Relaxed structures from a DFT study of interstitial H in amorphous In-Ga-Zn oxide (In:Ga:Zn = 3:1:2)

They can include metastable forms and reference structures, such as a clean host or a free molecule. Learned potentials proposed many of the starting structures, and made any amorphous part.

A periodic cell (Ga12HIn36O96Zn24, charge +1), relaxed in r2SCAN:
169
Lattice="12.9333 0 0 0 12.9333 0 0 0 12.9333" pbc="T T T"
O 4.848 8.465 0.04
O 8.063 4.063 0.298
O 7.207 6.646 0.282
O 7.104 10.597 0.302
O 7.696 0.715 0.574
Zn 3.356 2.509 0.622
Ga 1.158 4.942 0.607
In 6.155 4.707 0.81
O 12.291 5.108 0.794
O 10.669 12.623 0.809
O 10.397 2.98 0.883
O 4.345 5.559 1.025
In 8.909 11.52 1.051
O 0.16 0.595 1.235
Zn 11.278 6.642 1.237
Ga 12.815 11.688 1.24
Zn 8.583 7.705 1.267
O 1.868 6.523 1.411
O 12.16 8.401 1.426
In 1.323 8.652 1.397
Zn 5.982 9.273 1.364
O 2.036 3.63 1.575
O 9.676 9.574 1.569
O 1.661 10.963 1.866
In 3.602 11.829 1.963
O 3.131 0.994 2.092
In 10.912 1.346 2.126
O 5.601 12.617 2.055
In 9.026 4.231 2.23
O 9.644 6.328 2.252
Ga 7.267 1.011 2.427
O 7.227 8.386 2.608
Ga 11.15 9.4 2.658
O 4.775 10.082 2.739
O 8.809 2.12 2.758
In 3.226 5.285 2.764
O 12.193 10.865 2.819
In 1.245 1.446 2.896
O 6.963 4.842 2.875
O 8.024 12.177 2.908
O 12.43 2.43 3.261
Zn 4.17 1.915 3.499
O 6.079 1.944 3.473
O 1.67 8.677 3.466
O 4.338 6.859 3.687
In 6.2 11.329 3.693
O 10.61 0.181 3.828
In 6.462 6.753 3.77
O 10.353 4.266 3.931
O 12.223 6.402 3.864
O 4.179 3.858 4.022
In 12.497 4.294 4.089
Zn 8.451 8.901 4.06
In 1.085 10.742 4.089
O 1.623 5.146 4.222
In 3.77 8.817 4.225
O 10.443 8.814 4.245
In 10.224 6.406 4.346
O 0.697 12.797 4.429
O 2.407 1.913 4.629
Zn 9.417 2.474 4.603
In 6.259 3.649 4.715
In 0.977 7.172 4.835
O 3.133 10.764 4.77
In 8.991 12.193 4.797
O 8.327 7.07 4.877
O 7.715 10.412 5.021
O 8.109 0.972 5.413
O 5.623 8.399 5.378
O 5.478 12.34 5.377
In 11.814 0.263 5.494
In 2.539 3.755 5.576
O 6.185 5.601 5.633
O 8.229 3.732 5.678
Zn 11.201 9.815 5.724
O 0.168 9.945 5.779
O 2.735 7.738 5.919
Zn 1.746 0.67 5.969
O 10.737 2.038 6.069
O 0.158 3.958 6.238
Ga 4.071 11.474 6.192
O 10.469 11.655 6.204
In 4.526 6.678 6.272
O 10.34 6.021 6.544
O 5.583 2.715 6.559
In 8.069 5.663 6.604
In 6.476 0.852 6.662
O 0.183 7.107 6.782
In 6.801 9.333 6.785
O 3.542 4.933 6.908
O 2.827 12.467 7.05
O 0.13 0.733 7.212
Zn 12.283 2.502 7.29
In 9.156 2.654 7.335
O 2.938 2.406 7.402
In 12.188 5.43 7.444
O 4.895 10.373 7.476
Zn 10.154 7.652 7.574
O 10.799 9.368 7.589
Zn 1.852 7.281 7.739
O 7.909 7.608 7.67
Zn 0.287 9.932 7.669
Ga 4.488 3.523 7.846
O 7.709 10.726 8.047
O 7.995 1.188 8.133
Ga 3.504 0.828 8.238
O 4.575 7.576 8.231
In 9.815 11.085 8.175
O 5.249 0.205 8.293
O 8.504 4.432 8.355
H 1.776 3.339 8.482
O 10.973 3.123 8.666
O 5.468 4.852 8.735
O 1.684 8.964 8.728
In 3.684 9.393 8.935
Zn 0.457 12.785 9.036
O 2.397 6.075 9.168
O 12.744 10.987 9.185
In 6.039 11.428 9.197
O 1.214 3.424 9.29
Ga 4.246 6.102 9.31
O 9.977 6.813 9.344
Zn 10.09 4.742 9.482
O 12.427 5.658 9.52
Ga 8.211 7.318 9.495
O 2.27 0.527 9.577
O 9.986 12.45 9.603
O 4.202 2.68 9.695
Zn 7.055 4.267 9.688
In 8.322 0.825 10.1
Ga 1.146 5.138 10.128
Zn 11.504 2.203 10.302
O 5.133 9.901 10.334
Zn 2.382 2.384 10.409
O 7.464 5.997 10.548
O 7.702 8.668 10.606
O 2.586 10.747 10.62
O 7.139 2.592 10.7
In 0.757 9.763 10.705
O 12.563 0.571 10.755
Zn 11.288 6.788 10.821
O 7.223 12.097 10.809
O 4.554 6.55 11.037
Ga 5.36 2.317 11.124
O 12.217 8.409 11.127
O 4.988 0.53 11.344
O 9.863 1.519 11.345
Zn 7.938 10.366 11.345
O 10.335 4.913 11.404
In 3.066 12.633 11.366
In 10.963 12.402 11.519
In 6.227 7.609 11.627
O 12.642 3.1 11.689
O 1.809 5.272 11.837
Zn 3.803 9.797 11.975
O 9.704 10.769 11.977
O 2.334 1.545 12.156
Zn 8.688 5.737 12.164
Zn 0.405 1.435 12.409
O 2.111 8.653 12.412
O 12.529 10.897 12.508
Ga 11.354 3.956 12.615
In 3.276 6.811 12.645
O 10.045 7.331 12.642
In 10.993 9.237 12.576
Zn 8.684 2.284 12.716
O 5.06 3.04 12.816
In 6.052 12.424 12.807
O 4.036 11.516 12.9

A periodic cell (Ga12HIn36O96Zn24, charge +1), relaxed in HSE06:
169
Lattice="12.9333 0 0 0 12.9333 0 0 0 12.9333" pbc="T T T"
O 4.882 8.472 0.037
O 8.066 4.042 0.315
O 7.223 6.608 0.284
O 7.113 10.618 0.315
O 7.642 0.747 0.586
Zn 3.343 2.494 0.6
Ga 1.17 4.948 0.59
In 6.163 4.679 0.816
O 12.307 5.122 0.767
O 10.557 12.702 0.767
O 10.409 2.988 0.898
O 4.376 5.571 1.01
In 8.906 11.504 1.063
Zn 11.283 6.644 1.221
O 0.147 0.553 1.25
Zn 8.598 7.678 1.268
Ga 12.927 11.642 1.253
O 1.888 6.506 1.424
O 12.174 8.396 1.448
In 1.33 8.603 1.431
Zn 5.988 9.281 1.38
O 2.073 3.66 1.542
O 9.704 9.591 1.587
O 1.714 10.956 1.901
In 3.631 11.831 1.962
O 3.112 0.982 2.1
In 10.913 1.336 2.13
O 5.598 12.616 2.077
In 9.034 4.221 2.237
O 9.665 6.307 2.252
Ga 7.274 1.017 2.436
O 7.246 8.362 2.599
In 3.251 5.276 2.74
Ga 11.173 9.41 2.673
O 8.821 2.117 2.762
O 4.797 10.09 2.77
O 12.239 10.856 2.813
In 1.233 1.394 2.924
O 6.971 4.836 2.873
O 8.024 12.18 2.906
O 12.449 2.439 3.218
Zn 4.171 1.909 3.485
O 6.082 1.96 3.459
O 1.671 8.667 3.486
O 4.36 6.863 3.652
In 6.206 11.351 3.709
O 10.63 0.175 3.834
In 6.474 6.742 3.76
O 10.35 4.263 3.939
O 12.238 6.364 3.891
O 4.194 3.857 4.002
In 12.49 4.268 4.099
Zn 8.464 8.893 4.055
In 1.108 10.744 4.109
O 1.64 5.111 4.205
In 3.791 8.805 4.231
In 10.24 6.399 4.338
O 10.463 8.82 4.251
O 0.698 12.798 4.449
O 2.403 1.917 4.624
Zn 9.404 2.463 4.615
In 6.263 3.644 4.712
In 1.024 7.111 4.804
O 3.135 10.728 4.802
In 8.997 12.2 4.782
O 8.343 7.052 4.861
O 7.719 10.411 5.007
O 8.078 0.948 5.384
O 5.636 8.38 5.381
O 5.473 12.343 5.381
In 11.809 0.243 5.515
In 2.583 3.751 5.543
O 6.2 5.594 5.621
O 8.222 3.719 5.693
Zn 11.2 9.816 5.758
O 0.148 10.071 5.803
O 2.768 7.701 5.888
Zn 1.742 0.697 5.997
O 10.714 2.014 6.078
O 0.111 3.985 6.236
Ga 4.072 11.479 6.199
O 10.442 11.673 6.207
In 4.553 6.667 6.273
O 10.342 6.049 6.542
O 5.577 2.711 6.55
In 8.081 5.66 6.583
In 6.478 0.86 6.656
O 0.218 7.14 6.734
In 6.799 9.341 6.768
O 3.561 4.923 6.879
O 2.841 12.484 7.051
O 0.112 0.751 7.215
Zn 12.251 2.522 7.284
O 2.927 2.406 7.391
In 9.159 2.668 7.352
In 12.199 5.497 7.401
O 4.901 10.364 7.459
Zn 10.08 7.666 7.585
O 10.7 9.384 7.581
Zn 1.874 7.314 7.712
O 7.878 7.595 7.671
Zn 0.397 10.012 7.657
Ga 4.476 3.513 7.835
O 7.685 10.725 8.034
O 8.008 1.188 8.115
O 4.572 7.561 8.219
In 9.771 11.107 8.161
O 5.255 0.198 8.273
Ga 3.514 0.842 8.251
O 8.509 4.455 8.341
H 1.764 3.362 8.494
O 10.947 3.107 8.679
O 1.735 8.993 8.714
O 5.419 4.826 8.77
In 3.722 9.378 8.922
O 2.383 6.077 9.132
Zn 0.441 12.804 9.055
O 12.768 10.991 9.178
In 6.042 11.442 9.187
O 1.222 3.442 9.309
Ga 4.224 6.105 9.309
O 9.945 6.837 9.361
Zn 10.11 4.76 9.472
O 12.413 5.675 9.476
Ga 8.175 7.321 9.5
O 2.275 0.506 9.578
O 9.95 12.427 9.618
O 4.19 2.617 9.666
Zn 7.051 4.27 9.663
In 8.298 0.827 10.086
Ga 1.133 5.166 10.108
Zn 11.473 2.192 10.322
O 5.081 9.982 10.318
Zn 2.369 2.361 10.403
O 7.111 2.584 10.65
O 7.452 5.99 10.55
O 7.627 8.667 10.596
In 0.732 9.792 10.703
O 2.536 10.749 10.703
O 12.52 0.547 10.772
Zn 11.276 6.822 10.808
O 7.22 12.097 10.8
O 4.524 6.61 11.017
Ga 5.352 2.305 11.108
O 12.239 8.42 11.156
O 9.822 1.52 11.329
O 4.985 0.526 11.361
O 10.35 4.921 11.406
Zn 7.934 10.359 11.355
In 3.079 12.622 11.368
In 10.908 12.417 11.541
O 12.621 3.071 11.706
In 6.232 7.561 11.66
O 1.788 5.311 11.817
Zn 3.796 9.798 11.999
O 9.709 10.744 11.984
O 2.318 1.514 12.15
Zn 8.69 5.703 12.158
Zn 0.389 1.403 12.416
O 2.137 8.634 12.478
O 12.519 10.895 12.544
Ga 11.358 3.96 12.623
O 10.05 7.354 12.648
In 11.009 9.246 12.601
In 3.287 6.815 12.655
Zn 8.707 2.258 12.755
O 5.042 3.057 12.783
In 6.056 12.43 12.814
O 4.059 11.524 12.912

A periodic cell (Ga12In36O96Zn24), relaxed in r2SCAN:
168
Lattice="12.9333 0 0 0 12.9333 0 0 0 12.9333" pbc="T T T"
O 4.845 8.474 0.017
O 7.17 6.709 0.222
O 8.036 4.091 0.294
O 7.114 10.605 0.308
O 7.697 0.701 0.621
Zn 3.327 2.553 0.578
Ga 1.109 4.947 0.588
In 6.138 4.772 0.79
O 12.246 5.13 0.83
O 10.353 2.979 0.914
O 10.742 12.634 0.882
O 4.345 5.635 1.045
In 8.928 11.561 1.061
O 0.203 0.608 1.24
Zn 11.23 6.675 1.213
Ga 12.718 11.731 1.239
Zn 8.552 7.73 1.253
O 1.836 6.55 1.366
O 12.149 8.419 1.404
In 1.312 8.679 1.398
Zn 5.962 9.272 1.352
O 2.025 3.663 1.558
O 9.659 9.599 1.575
O 1.649 10.969 1.894
O 3.139 0.998 2.033
In 3.597 11.816 1.968
O 5.605 12.594 2.093
In 10.906 1.387 2.196
In 8.998 4.251 2.232
O 9.614 6.362 2.261
Ga 7.291 0.996 2.483
O 7.197 8.39 2.61
Ga 11.138 9.39 2.648
In 3.168 5.34 2.733
O 8.809 2.127 2.783
O 4.762 10.073 2.757
O 12.177 10.858 2.825
In 1.264 1.407 2.908
O 6.947 4.878 2.868
O 8.066 12.166 2.93
O 12.472 2.433 3.286
Zn 4.198 1.911 3.427
O 6.09 1.976 3.458
O 1.655 8.657 3.469
O 4.293 6.847 3.742
In 6.237 11.295 3.703
In 6.431 6.771 3.798
O 10.692 0.207 3.898
O 4.179 3.873 3.933
O 10.367 4.275 3.887
O 12.192 6.429 3.942
Zn 8.473 8.892 4.02
In 12.513 4.307 4.105
In 1.048 10.716 4.093
O 1.59 5.204 4.189
In 3.716 8.803 4.227
O 10.446 8.83 4.245
In 10.191 6.37 4.384
O 0.68 12.768 4.477
O 2.485 1.85 4.599
Zn 9.344 2.491 4.635
In 6.241 3.671 4.729
O 3.096 10.73 4.824
In 9.081 12.175 4.814
O 8.309 7.094 4.884
In 0.828 7.289 4.979
O 7.766 10.393 5.018
O 8.071 0.91 5.328
In 2.574 3.772 5.427
O 5.56 8.418 5.374
O 5.518 12.28 5.4
In 11.838 0.531 5.614
O 6.158 5.618 5.646
O 8.19 3.76 5.697
O 0.205 9.632 5.727
Zn 11.211 9.867 5.691
Zn 1.882 0.505 5.895
O 10.71 2.216 6.01
O 2.611 7.676 6.015
O 0.386 3.808 6.212
Ga 4.13 11.397 6.206
O 10.575 11.692 6.249
In 4.461 6.665 6.269
O 5.534 2.658 6.532
In 8.076 5.72 6.632
O 10.342 5.887 6.558
In 6.536 0.846 6.673
In 6.84 9.29 6.748
O 3.547 4.853 6.849
O 12.89 6.857 6.961
O 2.912 12.391 7.092
O 0.281 0.742 7.242
O 2.927 2.272 7.352
In 9.282 2.767 7.383
In 12.096 4.92 7.513
O 4.926 10.299 7.506
Zn 0.952 2.524 7.628
Zn 10.946 7.451 7.629
O 10.935 9.325 7.566
O 7.686 7.567 7.682
Zn 0.225 9.834 7.67
Ga 4.455 3.483 7.814
Zn 1.694 7.136 7.834
O 7.775 10.685 8.016
O 8.072 1.279 8.095
O 4.473 7.511 8.229
In 9.893 11.011 8.189
O 5.348 0.137 8.318
Ga 3.603 0.758 8.277
O 8.459 4.472 8.377
O 11.01 3.382 8.664
O 5.4 4.786 8.776
O 1.63 8.874 8.76
In 3.642 9.332 8.918
Zn 0.479 12.742 9.035
O 2.369 5.883 9.152
O 12.757 10.966 9.162
In 6.093 11.3 9.186
Ga 4.197 6.052 9.323
O 10.038 6.886 9.298
O 0.954 3.285 9.427
Ga 8.283 7.411 9.409
O 2.3 0.481 9.564
O 4.199 2.553 9.611
Zn 9.968 4.826 9.565
O 12.435 5.679 9.555
O 9.961 12.41 9.59
Zn 7.029 4.322 9.705
In 8.308 0.832 10.058
Zn 12.011 2.479 10.077
Ga 1.092 5.036 10.165
Zn 2.374 2.375 10.318
O 5.143 9.763 10.321
O 7.504 6.084 10.488
O 7.781 8.734 10.576
O 2.617 10.745 10.579
O 12.578 0.668 10.702
O 7.115 2.615 10.679
In 0.765 9.776 10.723
Zn 11.323 6.791 10.824
O 7.192 12.099 10.793
O 4.547 6.568 11.022
Ga 5.348 2.33 11.104
O 12.183 8.456 11.104
O 4.98 0.562 11.416
O 9.771 1.478 11.389
Zn 7.989 10.413 11.364
In 3.071 12.64 11.383
O 10.312 4.968 11.461
In 6.218 7.699 11.52
In 10.931 12.561 11.494
O 12.662 3.15 11.836
O 1.81 5.275 11.844
Zn 3.799 9.794 11.957
O 9.726 10.877 12.017
O 2.334 1.57 12.107
Zn 8.653 5.809 12.15
Zn 0.418 1.448 12.429
O 2.09 8.681 12.397
O 12.541 10.938 12.49
In 3.264 6.825 12.629
O 10.018 7.4 12.643
In 10.984 9.296 12.56
Zn 8.636 2.294 12.719
O 5.008 3.14 12.745
Ga 11.295 3.963 12.657
In 6.058 12.425 12.832
O 4.036 11.504 12.899

A periodic cell (Ga12HIn36O96Zn24, charge -1), relaxed in r2SCAN:
169
Lattice="12.9333 0 0 0 12.9333 0 0 0 12.9333" pbc="T T T"
O 4.817 8.447 0.014
O 7.125 6.737 0.184
O 8.025 4.134 0.252
O 7.095 10.602 0.3
Ga 1.083 4.914 0.495
O 7.586 0.778 0.606
Zn 3.332 2.607 0.627
In 6.115 4.813 0.739
O 10.501 12.781 0.765
O 10.29 2.986 0.938
O 4.289 5.611 0.988
O 12.233 5.06 1.068
In 8.883 11.539 1.059
Zn 11.166 6.693 1.241
Zn 8.503 7.741 1.247
Ga 0.107 11.64 1.157
O 0.088 0.559 1.298
O 1.791 6.527 1.326
Zn 5.92 9.286 1.339
O 12.113 8.411 1.395
In 1.27 8.613 1.409
O 1.988 3.715 1.563
O 9.637 9.617 1.605
O 1.737 10.93 1.944
In 3.642 11.823 1.958
O 3.083 0.982 2.058
O 5.613 12.604 2.126
In 10.889 1.338 2.173
In 8.911 4.241 2.226
O 9.535 6.355 2.263
Ga 7.231 1.005 2.48
O 7.168 8.408 2.605
Ga 11.15 9.448 2.636
In 3.143 5.343 2.7
O 12.248 10.879 2.741
O 8.753 2.128 2.799
O 6.879 4.886 2.842
O 4.757 10.073 2.784
O 8.052 12.176 2.934
In 1.201 1.317 2.973
O 12.455 2.464 3.189
In 12.474 4.494 3.339
Zn 4.132 1.919 3.458
O 6.027 1.98 3.474
O 1.614 8.642 3.473
O 12.11 6.566 3.748
O 4.272 6.853 3.684
In 6.232 11.291 3.725
O 10.376 4.286 3.792
In 6.411 6.787 3.791
O 10.696 0.232 3.937
O 4.093 3.885 3.937
Zn 8.481 8.908 3.989
O 1.462 5.215 4.087
In 1.024 10.708 4.131
In 3.685 8.787 4.227
O 10.438 8.912 4.239
In 10.161 6.341 4.38
O 2.443 1.835 4.626
Zn 9.366 2.496 4.62
O 0.655 12.758 4.551
In 6.195 3.669 4.725
In 9.071 12.182 4.815
O 8.294 7.113 4.88
In 0.774 7.233 4.919
O 3.063 10.692 4.863
O 7.75 10.386 5.026
O 8.047 0.904 5.34
In 2.413 3.796 5.391
O 5.528 8.39 5.373
O 5.479 12.255 5.422
O 6.137 5.617 5.623
In 11.813 0.54 5.692
O 8.184 3.777 5.657
Zn 11.185 9.876 5.728
O 0.175 9.666 5.765
Zn 1.877 0.52 5.977
O 10.686 2.237 6.037
O 2.569 7.604 5.964
Ga 4.095 11.369 6.238
In 4.424 6.624 6.261
O 10.537 11.703 6.288
O 0.498 3.725 6.364
O 5.544 2.646 6.525
O 10.309 5.873 6.525
In 8.047 5.715 6.625
In 6.5 0.817 6.674
In 6.815 9.269 6.742
O 3.526 4.792 6.785
O 12.843 6.808 6.863
O 2.879 12.337 7.153
O 0.257 0.706 7.312
O 2.946 2.174 7.394
In 9.233 2.762 7.383
In 12.047 4.824 7.387
O 4.906 10.264 7.522
Zn 10.977 7.423 7.612
O 10.909 9.31 7.595
Zn 0.992 2.471 7.736
O 7.66 7.552 7.682
Zn 0.221 9.857 7.703
Ga 4.418 3.44 7.783
Zn 1.633 7.104 7.781
O 7.75 10.653 8.029
O 8.03 1.271 8.088
O 4.44 7.495 8.202
In 9.859 10.996 8.222
O 5.34 0.095 8.343
Ga 3.586 0.686 8.367
O 8.435 4.47 8.376
O 10.975 3.365 8.685
O 5.379 4.778 8.715
O 1.58 8.812 8.734
In 3.606 9.301 8.936
O 2.36 5.84 9.077
Zn 0.455 12.75 9.128
O 12.764 10.959 9.221
In 6.065 11.251 9.201
Ga 4.18 6.031 9.294
O 10.036 6.861 9.271
O 12.431 5.672 9.421
Ga 8.286 7.397 9.399
O 0.919 3.245 9.515
O 4.202 2.567 9.614
Zn 9.966 4.816 9.567
O 9.913 12.415 9.61
O 2.281 0.463 9.652
Zn 6.983 4.307 9.689
In 8.262 0.849 10.051
Ga 1.067 5.03 10.084
Zn 11.969 2.507 10.156
Zn 2.405 2.396 10.35
O 5.218 9.633 10.314
O 7.495 6.069 10.47
O 2.707 10.637 10.486
O 7.85 8.707 10.6
O 7.055 2.604 10.673
Zn 11.395 6.773 10.726
O 12.515 0.7 10.76
In 0.784 9.768 10.757
O 7.152 12.105 10.797
O 4.52 6.556 10.994
Ga 5.297 2.299 11.133
O 12.192 8.418 11.113
O 9.738 1.581 11.323
O 4.854 0.548 11.442
Zn 7.97 10.413 11.352
O 10.386 5.028 11.479
In 6.188 7.733 11.466
In 10.85 12.614 11.537
In 2.904 12.618 11.552
O 1.701 5.386 11.779
Zn 3.82 9.787 11.934
O 12.673 3.187 11.963
O 9.706 10.856 11.995
O 2.336 1.775 12.143
Zn 8.653 5.848 12.132
O 2.064 8.708 12.419
Zn 0.463 1.414 12.468
In 10.951 9.275 12.543
O 12.48 10.835 12.524
H 1.441 12.227 12.491
In 3.239 6.849 12.602
Zn 8.593 2.301 12.71
Ga 11.254 3.964 12.718
O 9.96 7.408 12.697
O 5.026 3.135 12.778
In 6.039 12.439 12.799
O 4.142 11.426 12.925

A periodic cell (Ga12HIn36O96Zn24, charge +1), relaxed in r2SCAN:
169
Lattice="12.9333 0 0 0 12.9333 0 0 0 12.9333" pbc="T T T"
O 4.838 8.472 0.047
O 7.247 6.751 0.227
O 8.046 4.121 0.288
O 7.092 10.572 0.325
Ga 1.117 4.804 0.411
Zn 3.369 2.474 0.643
O 7.65 0.703 0.659
In 6.144 4.786 0.762
O 10.336 2.965 0.944
O 10.701 12.569 0.923
O 12.267 5.062 1.039
O 4.358 5.626 1.062
In 8.889 11.521 1.073
Zn 11.236 6.705 1.15
Ga 12.711 11.694 1.235
O 0.158 0.586 1.25
Zn 8.5 7.76 1.348
O 12.123 8.469 1.339
O 1.802 6.444 1.38
In 1.291 8.566 1.408
Zn 5.94 9.269 1.392
O 2.009 3.628 1.548
O 9.626 9.518 1.526
O 1.589 10.938 1.887
In 3.539 11.781 1.968
O 3.084 0.965 2.083
In 10.882 1.332 2.141
O 5.537 12.542 2.104
In 8.937 4.269 2.235
O 9.615 6.374 2.205
Ga 7.282 1.014 2.5
Ga 11.095 9.367 2.645
In 3.16 5.232 2.727
O 7.157 8.413 2.687
O 8.78 2.165 2.834
O 6.905 4.865 2.844
O 4.696 10.025 2.76
O 12.099 10.863 2.827
In 1.198 1.377 2.937
O 7.998 12.167 2.958
O 12.412 2.458 3.222
In 12.527 4.505 3.194
Zn 4.132 1.856 3.49
O 6.034 1.893 3.502
O 1.597 8.612 3.481
O 12.202 6.561 3.658
O 4.255 6.767 3.744
In 6.142 11.269 3.716
O 10.458 4.332 3.77
In 6.407 6.746 3.803
O 10.523 0.332 3.942
O 4.129 3.805 4.01
In 1.008 10.697 4.056
O 1.483 5.021 4.186
In 3.693 8.74 4.224
Zn 8.4 8.893 4.164
In 10.252 6.416 4.342
O 10.405 8.83 4.26
O 0.617 12.764 4.442
Zn 9.721 2.627 4.534
O 2.381 1.834 4.633
In 6.242 3.618 4.685
In 0.932 7.05 4.83
O 3.03 10.66 4.784
O 8.325 7.032 4.863
In 8.917 12.218 4.854
O 7.629 10.414 5.078
O 5.569 8.338 5.362
O 5.293 12.286 5.362
O 7.958 0.941 5.523
O 8.281 3.777 5.457
In 11.764 0.196 5.566
In 2.505 3.68 5.573
O 6.177 5.556 5.626
Zn 11.168 9.779 5.792
O 0.115 10.047 5.82
O 2.667 7.65 5.939
Zn 1.707 0.608 5.969
O 10.611 2.023 6.2
Ga 3.949 11.343 6.21
O 10.39 11.635 6.23
In 4.471 6.589 6.265
O 10.333 5.956 6.504
In 8.078 5.603 6.582
In 6.269 0.686 6.697
O 5.857 2.725 6.663
O 0.093 6.92 6.736
O 0.606 3.83 6.904
O 3.578 4.807 6.885
In 6.699 9.2 6.854
In 8.677 2.436 7.064
O 2.65 12.282 7.076
O 0.083 0.741 7.217
O 3.176 2.213 7.28
Zn 12.111 2.448 7.332
Zn 10.142 7.588 7.519
O 4.839 10.309 7.49
O 10.651 9.335 7.604
Zn 0.489 10.213 7.641
In 12.08 5.361 7.675
Zn 1.691 7.305 7.733
O 7.914 7.523 7.672
Ga 4.56 3.448 7.845
H 1.075 3.68 7.777
O 7.63 10.615 8.081
Ga 3.401 0.657 8.199
O 7.842 0.948 8.183
O 4.775 7.582 8.175
In 9.706 11.051 8.202
O 8.467 4.208 8.268
O 5.122 0.048 8.352
O 11.336 3.544 8.734
O 5.545 4.857 8.657
O 1.689 9.014 8.677
In 3.702 9.267 8.95
O 2.556 6.21 9.101
Zn 0.383 12.932 9.106
O 12.813 11.109 9.184
Ga 4.394 6.127 9.285
O 10.012 6.654 9.28
In 6.018 11.333 9.252
O 1.197 3.533 9.502
Ga 8.276 7.277 9.489
O 2.239 0.571 9.6
Zn 9.881 4.587 9.553
O 12.659 5.975 9.604
O 10.013 12.436 9.589
O 4.313 2.763 9.721
Zn 7.047 4.231 9.683
In 8.33 0.784 10.135
Ga 1.335 5.282 10.092
Zn 12.427 2.799 10.199
Zn 2.507 2.469 10.316
O 5.175 9.718 10.366
O 7.531 5.952 10.526
O 7.848 8.652 10.613
O 2.656 10.758 10.587
Zn 11.345 6.865 10.748
In 0.771 9.863 10.69
O 12.556 0.885 10.767
O 7.176 2.597 10.755
O 7.184 12.051 10.834
O 4.631 6.55 11.037
O 12.162 8.591 10.998
Ga 5.393 2.335 11.176
O 5.012 0.554 11.403
O 10.342 4.777 11.421
Zn 7.98 10.369 11.364
In 3.089 12.665 11.361
O 9.73 1.398 11.509
In 10.965 12.574 11.511
In 6.236 7.73 11.573
O 1.923 5.395 11.817
Zn 3.772 9.794 11.994
O 9.704 10.88 12.016
O 2.395 1.587 12.115
O 12.915 3.328 12.124
Zn 8.742 5.795 12.156
O 2.094 8.668 12.426
O 12.519 11.04 12.429
Zn 0.503 1.453 12.485
O 10.202 7.28 12.466
In 10.976 9.306 12.505
Zn 8.556 2.308 12.714
Ga 11.298 3.922 12.711
In 3.305 6.838 12.659
O 5.067 3.073 12.857
O 4.008 11.515 12.901
In 6.031 12.404 12.866
